Relaxed structures: Fm-3m Ni(111) on P-6m2 WC(10-10)

5 cells of Ni(111) on 3 of WC(10-10), with [1-21] along [1-213]; the film is strained by −0.4% and −4.9% in the plane and +2.9% along its normal. The learned potential PET-MAD placed the film on the substrate, for up to three pairs of terminations. DFT then relaxed up to 6 Å on each side of the interface, with the rest of the substrate held and the rest of the film rigid, and the same atoms of each slab alone.

The interface (C15Ni30W15), relaxed in r2SCAN+rVV10:
60
Lattice="2.8329 2.9049 0 -5.6658 2.9049 0 0 0 35.84" pbc="T T F"
W -2.835 2.904 6.582
W -0.002 2.904 6.582
W 2.83 2.904 6.582
C -1.42 1.452 7.309
C 1.413 1.452 7.309
C -1.42 4.357 7.309
W -0.001 1.452 9.013
W -2.834 4.357 9.013
W -0.001 4.357 9.013
C -4.254 2.905 9.869
C -1.421 2.905 9.869
C 1.411 2.905 9.869
W 0 0 11.543
W -2.833 2.905 11.543
W 0 2.905 11.543
C -1.416 1.452 12.382
C 1.416 1.452 12.382
C -1.416 4.357 12.382
W -0.002 1.449 14.058
W -2.834 1.454 14.058
W -2.835 4.356 14.06
C -4.252 2.904 14.899
C -1.415 2.907 14.897
C 1.41 2.9 14.899
W -2.832 2.904 16.571
W -0.003 2.904 16.57
W 2.824 2.903 16.575
C -1.421 1.45 17.332
C 1.404 1.442 17.366
C -1.414 4.364 17.358
Ni -0.271 1.682 18.922
Ni -4.224 2.86 18.902
Ni -1.931 3.482 19.039
Ni 0.323 4.063 18.952
Ni 1.982 2.255 19.055
Ni 0.13 0.391 21.012
Ni -1.569 2.127 21.032
Ni 0.68 2.719 21.029
Ni -3.275 3.868 21.05
Ni -1.004 4.468 21.03
Ni -1.189 0.801 23.056
Ni 1.073 1.386 23.056
Ni -2.889 2.545 23.06
Ni -0.625 3.13 23.057
Ni -2.324 4.873 23.06
Ni -0.238 1.814 25.087
Ni 2.029 2.395 25.087
Ni -4.204 2.976 25.087
Ni -1.937 3.557 25.087
Ni 0.329 4.137 25.087
Ni 0.14 0.458 27.148
Ni -1.56 2.201 27.148
Ni 0.707 2.782 27.148
Ni -3.259 3.944 27.148
Ni -0.993 4.525 27.148
Ni -1.182 0.845 29.209
Ni 1.084 1.426 29.209
Ni -2.882 2.588 29.209
Ni -0.615 3.169 29.209
Ni -2.315 4.912 29.209

The strained slab of Fm-3m Ni(111) alone (Ni30), relaxed in r2SCAN+rVV10:
30
Lattice="2.8329 2.9049 0 -5.6658 2.9049 0 0 0 24" pbc="T T F"
Ni -0.267 1.703 6.954
Ni 2 2.284 6.954
Ni -4.233 2.865 6.954
Ni -1.966 3.446 6.954
Ni 0.3 4.027 6.954
Ni 0.111 0.357 8.968
Ni -1.589 2.1 8.968
Ni 0.677 2.681 8.968
Ni -3.289 3.842 8.968
Ni -1.022 4.423 8.968
Ni -1.204 0.761 10.997
Ni 1.062 1.342 10.997
Ni -2.904 2.504 10.997
Ni -0.638 3.085 10.997
Ni -2.337 4.828 10.997
Ni -0.255 1.743 13.03
Ni 2.011 2.324 13.03
Ni -4.221 2.905 13.03
Ni -1.955 3.486 13.03
Ni 0.311 4.067 13.03
Ni 0.123 0.388 15.091
Ni -1.577 2.131 15.091
Ni 0.689 2.712 15.091
Ni -3.277 3.874 15.091
Ni -1.011 4.455 15.091
Ni -1.199 0.775 17.152
Ni 1.067 1.356 17.152
Ni -2.899 2.518 17.152
Ni -0.633 3.099 17.152
Ni -2.333 4.842 17.152
